Relaxed structures: amorphous In71Al22Zn7 oxide

A learned potential made each cell by melting and quenching, and DFT then relaxed it at 0 K.

A cell of the glass, with its volume free (Al9In29O60Zn3), relaxed in r2SCAN+rVV10:
101
Lattice="10.8268 0 0 0 10.8268 0 0 0 10.8268" pbc="T T T"
O 10.566 9.715 0.304
O 5.526 8.735 0.393
O 10.534 1.741 0.467
O 1.172 5.049 0.556
O 5.578 3.446 0.681
O 3.885 5.661 0.686
Al 9.455 0.195 0.794
In 4.247 1.818 0.793
In 7.485 7.748 0.76
O 2.75 8.166 0.909
O 7.983 9.736 1.101
In 1.695 10.018 1.074
In 0.949 3.075 1.417
O 8.43 3.726 1.488
Al 5.307 5.018 1.5
O 9.31 6.862 1.464
O 6.699 6.048 1.564
O 3.641 10.709 1.559
O 6.285 0.856 1.773
In 2.244 6.339 1.91
O 2.752 2.38 2.17
In 4.442 8.876 2.278
In 6.813 2.746 2.379
O 9.001 0.599 2.474
Al 7.399 10.586 2.75
In 8.495 5.393 2.758
O 1.093 10.763 2.909
O 5.251 4.247 3.118
O 6.358 9.175 3.219
O 0.07 3.062 3.293
Zn 2.994 0.537 3.43
O 4.339 7.104 3.411
O 1.498 7.522 3.386
Zn 10.509 1.219 3.494
O 2.007 4.862 3.462
In 3.422 3.384 3.89
O 7.712 3.63 4.036
O 4.47 1.589 4.13
O 10.058 5.607 4.1
In 0.876 9.197 4.383
O 3.133 9.663 4.419
O 7.409 0.498 4.48
O 7.314 6.4 4.485
Al 0.393 4.314 4.57
O 9.683 8.662 4.624
In 2.746 6.517 4.843
In 5.85 7.876 4.783
In 6.164 4.624 5.132
O 10.623 0.365 5.308
In 8.385 2.296 5.519
O 1.807 2.529 5.542
O 4.055 4.674 5.516
In 9.162 6.842 5.494
In 5.565 0.896 5.692
In 8.727 10.075 5.744
O 10.037 3.468 5.805
O 1.347 5.247 5.927
O 1.581 8.047 6.197
O 5.599 9.652 6.21
O 6.438 2.763 6.276
O 4.355 7.268 6.252
Al 0.904 1.227 6.406
In 3.27 9.294 6.478
O 7.971 8.282 6.804
In 2.935 3.62 6.932
O 8.191 0.798 6.995
O 6.42 5.56 7.014
O 2.047 0.073 7.076
O 4.186 1.814 7.304
O 9.748 5.993 7.33
In 1.192 6.566 7.644
In 10.524 3.876 7.745
Al 4.806 6.16 7.696
O 0.067 1.806 7.897
Al 5.835 8.97 7.878
In 5.766 2.761 8.389
O 4.441 4.441 8.398
O 1.576 4.46 8.371
In 7.909 5.573 8.445
O 4.212 9.556 8.431
O 9.928 9.626 8.397
Zn 9.375 0.741 8.5
Al 8.477 8.635 8.469
O 3.159 6.607 8.628
O 5.681 7.369 8.685
In 3.132 0.705 8.819
O 7.555 3.545 8.945
O 7.11 9.668 8.853
O 0.609 7.539 9.434
Al 0.393 9.289 9.529
O 9.755 4.604 9.591
O 8.438 7.275 9.627
O 5.169 1.128 9.775
O 1.94 10.099 9.791
In 2.93 4.593 9.963
In 3.92 8.043 9.964
O 8.419 0.887 10.239
O 2.771 2.449 10.171
In 8.855 2.947 10.524
In 6.533 10.638 10.619
In 10.341 6.283 10.664

A cell of the glass, with its volume free (Al9In29O60Zn3), relaxed in r2SCAN+rVV10:
101
Lattice="10.8478 0 0 0 10.8478 0 0 0 10.8478" pbc="T T T"
Al 10.181 9.04 0.009
O 0.371 10.626 0.004
O 7.759 4.483 0.211
O 4.903 3.49 0.251
O 5.932 8.719 0.414
O 7.018 0.297 0.619
O 4.285 0.569 0.587
In 9.183 6.029 0.649
O 0.268 3.998 1.006
Al 6.312 4.141 1.163
Al 1.652 5.251 1.325
O 2.657 6.884 1.436
In 4.701 7.315 1.393
O 9.647 1.497 1.481
In 3.419 2.379 1.483
O 10.198 9.102 1.831
O 5.772 5.645 1.94
Zn 7.767 1.42 2.03
O 0.27 6.262 1.96
O 2.143 9.885 1.985
In 5.524 10.374 1.957
Al 10.599 2.894 2.226
O 6.576 2.866 2.347
O 2.66 4.162 2.371
In 0.255 10.832 2.599
O 8.462 6.482 2.676
In 1.299 7.986 2.67
O 0.992 1.909 3.011
O 4.858 8.712 2.986
O 4.298 1.075 3.108
O 7.307 10.382 3.14
O 9.663 3.868 3.313
In 8.72 8.502 3.288
In 6.418 6.093 3.833
In 10.347 5.781 3.916
In 3.294 9.99 3.919
Al 2.922 4.208 4.132
In 5.531 2.404 4.161
O 4.679 4.312 4.313
O 10.557 7.843 4.271
O 2.495 8.097 4.347
O 9.556 10.333 4.325
O 1.316 10.66 4.477
Al 7.961 0.09 4.68
O 7.578 1.799 4.718
O 1.717 5.32 4.793
O 7.395 7.768 4.848
Al 1.338 1.566 4.888
O 2.681 2.708 5.061
In 8.928 3.402 5.219
O 7.294 4.823 5.209
O 10.735 2.331 5.489
O 4.959 6.577 5.469
O 4.356 10.251 5.671
In 0.039 9.375 5.777
O 9.895 5.247 5.942
In 5.67 8.615 5.875
In 2.758 7.028 6.082
O 7.223 10.451 6.223
O 5.321 2.464 6.26
Zn 0.878 4.549 6.486
In 5.508 4.69 6.459
In 8.115 6.412 6.63
O 1.777 0.827 6.747
In 6.965 1.54 7.068
O 1.432 8.611 7.07
In 3.24 2.331 7.18
O 8.704 2.731 7.216
O 9.537 7.863 7.217
O 9.89 10.604 7.24
O 4.116 8.196 7.357
In 10.636 1.646 7.481
In 2.999 10.015 7.453
O 1.751 5.949 7.571
O 6.836 7.918 7.597
O 3.969 4.216 7.77
O 1.22 3.197 7.877
O 7.022 5.131 7.921
In 8.287 9.468 7.87
In 0.181 6.981 8.338
O 3.956 0.825 8.495
O 6.82 2.253 9.004
In 8.26 3.861 9.058
In 5.257 8.273 9.088
O 6.569 10.013 9.115
O 9.96 2.224 9.545
O 9.958 5.284 9.472
In 4.006 4.744 9.696
O 3.168 9.18 9.655
In 5.549 0.988 9.88
In 0.741 3.637 9.851
O 9 10.277 10.042
O 4.432 6.695 10.151
O 0.478 7.879 10.183
Zn 2.409 7.468 10.323
O 2.105 5.172 10.424
Al 9.866 0.882 10.624
Al 7.443 9.525 10.687
In 2.419 10.78 10.719
O 2.077 2.065 10.76
O 8.607 8.041 10.838

A cell of the glass, with its volume free (Al9In29O60Zn3), relaxed in r2SCAN+rVV10:
101
Lattice="10.8452 0 0 0 10.8452 0 0 0 10.8452" pbc="T T T"
Al 1.329 0.861 0.142
O 7.715 7.696 0.136
O 0.074 7.748 0.159
O 1.28 5.212 0.286
In 6.802 5.714 0.298
O 5.128 7.022 0.365
O 0.307 2.578 0.541
In 6.806 0.873 0.599
In 4.085 2.636 0.718
In 1.845 8.96 0.781
In 3.279 5.774 0.94
In 9.49 9.166 0.917
O 0.372 10.458 1.081
O 8.85 4.983 1.171
In 6.007 8.684 1.409
O 2.485 1.46 1.454
In 10.557 6.135 1.46
O 8.139 2.209 1.819
O 7.746 10.152 1.788
O 5.282 1.443 2.114
O 3.068 3.992 2.239
O 6.212 4.808 2.161
In 1.124 2.938 2.455
O 9.857 7.84 2.691
O 4.335 9.383 2.703
O 1.721 8.193 2.832
In 8.093 4.068 2.93
O 0.314 4.793 2.946
O 3.885 6.537 2.853
O 6.621 7.443 2.967
In 3.502 0.751 3.226
Al 5.58 6.07 3.202
In 8.601 0.632 3.272
Al 3.361 8.09 3.571
Zn 6.083 1.961 3.872
Al 0.273 8.713 3.872
O 10.027 10.127 3.895
O 1.844 1.795 4.037
O 9.925 2.057 4.16
In 8.3 7.589 4.245
In 3.439 4.412 4.264
O 8.679 5.559 4.265
Zn 5.505 9.67 4.42
O 6.933 0.291 4.524
O 4.402 2.602 4.581
O 7.405 3.121 4.664
O 5.238 5.428 4.794
In 10.717 5.531 4.792
In 0.481 0.589 5.026
O 1.448 9.59 4.997
O 4.032 10.788 5.096
O 10.437 7.594 5.23
O 3.996 8.068 5.225
O 1.958 5.239 5.416
O 6.854 8.599 5.362
In 9.288 2.607 6.077
In 6.52 4.438 6.076
In 4.214 1.59 6.418
O 10.543 4.322 6.469
In 2.827 9.297 6.572
In 7.407 10.205 6.619
O 7.359 6.179 6.794
In 5.663 7.459 6.84
O 0.222 1.452 6.911
Al 1.422 4.368 6.864
O 9.553 9.637 6.914
O 2.461 2.962 7.036
Al 10.475 8.177 6.966
O 8.311 1.108 7.216
O 7.992 3.59 7.322
O 5.237 3.263 7.375
O 5.722 0.52 7.564
O 1.264 8.325 7.634
O 2.886 0.418 7.652
Al 1.652 1.63 8.1
O 4.623 6.084 8.058
O 10.029 6.888 8.111
O 6.969 8.672 8.059
O 4.26 8.818 8.058
In 8.767 5.282 8.218
In 9.737 0.242 8.486
In 6.794 2.222 8.473
O 1.745 5.055 8.48
In 3.816 4.241 8.586
In 1.004 6.915 9.229
In 4.405 10.638 9.187
O 10.238 4.049 9.328
O 0.616 0.846 9.352
Zn 4.307 7.421 9.42
O 2.317 2.69 9.598
O 7.451 4.403 9.735
Al 7.428 8.89 9.68
O 8.924 9.761 9.846
O 8.163 1.529 9.929
Al 0.989 3.837 10.045
O 5.282 1.661 10.095
O 2.673 7.41 10.48
O 6.047 9.845 10.468
O 2.757 10.479 10.537
O 4.389 4.446 10.592
In 9.055 3.18 10.822

A cell of the glass, with its volume free (Al9In29O60Zn3), relaxed in r2SCAN+rVV10:
101
Lattice="10.8662 0 0 0 10.8662 0 0 0 10.8662" pbc="T T T"
O 1.608 1.351 0.069
In 0.088 6.757 0.221
O 4.841 1.232 0.322
Al 9.943 9.878 0.372
O 8.208 10.755 0.378
O 3.067 4.143 0.512
O 10.525 4.748 0.48
O 2.106 6.793 0.548
O 9.277 8.178 0.526
O 3.78 9.201 0.82
Zn 3.277 0.376 0.903
O 6.641 8.356 1.313
O 6.61 3.428 1.396
O 7.874 5.774 1.402
In 1.856 8.665 1.612
O 4.503 6.088 1.674
Al 8.113 7.48 1.725
In 9.066 4.054 1.843
In 0.6 1.262 2.091
Al 3.277 4.838 2.129
O 10.142 10.41 2.096
Zn 8.371 0.545 2.158
In 5.428 1.947 2.207
O 0.298 7.508 2.436
In 4.887 8.079 2.448
O 2.147 10.744 2.414
O 9.587 2.149 2.615
In 6.199 5.063 2.628
O 1.586 2.761 3.114
O 4.386 3.727 3.069
O 7.053 1.133 3.368
O 10.322 4.857 3.431
O 2.98 8.218 3.402
Zn 10.042 8.865 3.365
O 2.218 5.328 3.476
O 8.432 7.75 3.475
O 4.358 1.028 3.829
O 7.746 4.241 3.835
Al 0.946 4.178 3.925
O 5.737 6.543 4.04
O 5.226 9.332 4.205
In 3.042 10.164 4.309
In 1.408 7.137 4.365
In 8.513 2.338 4.52
O 0.682 9.181 4.528
In 3.13 2.573 4.581
In 9.118 5.56 4.95
In 6.891 8.081 5.059
In 5.912 0.298 5.16
O 2.234 0.986 5.609
O 9.954 0.997 5.629
In 4.671 5.605 5.557
O 1.198 3.818 5.659
O 7.535 9.911 5.657
O 4.018 3.67 6.024
O 0.042 6.502 5.962
O 7.186 1.744 6.1
O 9.243 3.745 6.076
O 2.812 6.557 6.088
In 0.524 10.341 6.18
O 8.115 6.767 6.305
O 2.57 9.652 6.485
O 5.5 7.431 6.644
In 0.041 2.447 6.867
O 4.717 0.263 6.978
In 8.487 0.139 7.092
O 5.905 4.765 7.094
In 3.716 8.185 7.164
In 7.557 3.37 7.347
In 1.462 5.356 7.288
Al 2.929 0.524 7.353
O 9.998 9.524 7.453
In 9.668 7.511 7.613
Al 4.489 3.618 7.758
O 1.102 0.758 7.909
In 6.701 6.473 8.133
O 3.494 2.094 8.294
O 9.182 2.131 8.253
O 0.782 3.63 8.495
O 3.267 4.742 8.547
O 5.891 2.894 8.794
O 8.094 4.872 8.79
O 7.952 7.954 8.836
O 7.447 0.328 8.91
O 0.002 6.282 8.853
In 5.341 0.83 9.001
O 3.369 7.687 9.104
O 2.837 10.477 9.199
O 5.344 9.602 9.4
In 9.901 4.162 9.477
Al 1.095 0.057 9.652
In 2.358 3.019 9.823
Al 8.715 1.232 9.854
O 5.717 5.845 9.896
Al 3.757 9.165 9.933
O 10.219 0.322 10
In 3.696 5.981 10.331
In 7.147 9.209 10.257
In 6.771 4.112 10.352
O 8.619 2.825 10.696
O 0.789 9.409 10.758

A cell of the glass, with its volume free (Al9In29O60Zn3), relaxed in r2SCAN+rVV10:
101
Lattice="10.7999 0 0 0 10.7999 0 0 0 10.7999" pbc="T T T"
Al 4.978 7.069 0.118
In 1.411 9.255 0.225
O 8.062 10.78 0.267
O 1.015 5.399 0.666
O 3.922 5.659 0.754
O 10.276 8.94 0.918
O 6.48 2.269 0.998
O 10.011 2.638 1.096
O 3.764 2.329 1.247
O 9.099 5.914 1.18
O 1.848 0.213 1.379
Al 7.319 6.488 1.392
O 2.728 8.27 1.428
In 5.037 4.032 1.637
In 6.429 9.438 1.597
Zn 1.276 2.013 1.693
O 5.502 7.458 1.82
In 8.387 1.71 1.929
Al 5.195 1.369 2.017
In 2.395 6.373 2.093
O 7.911 8.035 2.125
O 4.671 10.493 2.091
In 10.456 4.588 2.179
O 6.65 5.145 2.371
O 7.01 0.431 2.77
In 9.859 7.844 2.835
In 2.882 9.742 2.907
O 1.048 3.26 3.166
O 0.588 6.292 3.225
O 5.25 2.577 3.309
O 8.958 3.525 3.319
O 3.679 5.07 3.257
Zn 4.971 6.656 3.546
O 9.691 0.875 3.74
O 0.851 8.848 3.69
In 7.627 4.881 4.165
O 3.44 7.798 4.153
O 8.841 6.571 4.424
In 2.601 3.85 4.541
In 7.686 0.004 4.68
In 10.232 2.644 4.737
O 8.946 9.138 4.653
O 6.344 9.064 4.825
In 10.734 10.229 4.816
O 2.985 10.538 4.834
Al 5.538 2.456 4.983
O 6.308 6.428 4.99
Al 7.649 7.84 5.017
In 1.478 7.216 5.092
O 6.88 3.466 5.446
O 6.05 0.88 5.549
O 1.269 2.498 5.738
In 4.391 9.004 5.675
O 3.972 2.723 5.751
O 1.8 5.288 5.852
O 9.678 4.145 6.226
O 8.936 1.221 6.412
In 2.654 0.977 6.458
O 10.757 7.594 6.575
O 0.62 10.698 6.711
Al 6.183 6.251 6.787
O 7.789 7.502 6.802
O 2.583 8.202 6.791
O 4.716 5.277 6.961
In 9.355 6.12 7.006
In 7.983 3.1 7.218
Al 5.891 0.535 7.251
In 0.869 3.949 7.309
O 4.355 10.468 7.265
O 5.339 7.779 7.417
Al 10.121 0.735 7.683
O 7.348 5.168 7.704
In 4.318 3.45 7.842
In 3.321 6.556 7.816
O 6.068 2.164 7.89
In 0.872 8.938 7.949
O 2.832 2.037 8.216
O 10.641 2.302 8.21
O 7.059 10.491 8.22
O 2.4 4.793 8.444
In 7.078 8.437 8.597
O 10.233 5.104 8.822
O 10.091 10.365 9.009
In 4.241 9.44 9.169
O 2.256 10.185 9.338
O 8.065 3.003 9.419
Zn 6.694 4.557 9.565
O 3.774 7.429 9.636
O 0.97 7.728 9.585
O 8.766 8.065 9.688
O 4.828 3.868 9.833
In 6.755 1.305 9.897
O 4.851 0.468 10.023
In 10.151 3.222 9.952
In 2.966 1.294 10.249
In 10.244 6.611 10.343
In 2.686 4.432 10.432
O 5.874 8.694 10.378
Al 9.245 9.627 10.412
O 1.458 2.763 10.604
O 6.548 6.157 10.601
